Relaxed surfaces of Zr4AsTe5 (R-3m)

Miller indices refer to the conventional cell with roughly a = 4.0 Å, c = 60.8 Å. A slab's termination, or an adsorbate's site, needn't be the most stable one. Unless it was free, the lattice is the bulk crystal's, which may come from another functional.

A (0001) slab (1 As, 5 Te and 4 Zr atoms), relaxed in r2SCAN with the first 4 atoms held:
10
Lattice="3.9942 0 0 -1.9971 3.4591 0 0 0 32.083" pbc="T T F"
Zr 0 0 12.804
Te 0 2.306 14.558
Te 1.997 1.153 17.989
Zr 0 0 19.789
Te 0 0 7.491
Zr 0 2.306 9.249
Te 1.997 1.153 11.025
As 0 2.306 21.288
Zr 1.997 1.153 22.787
Te 0 0 24.587
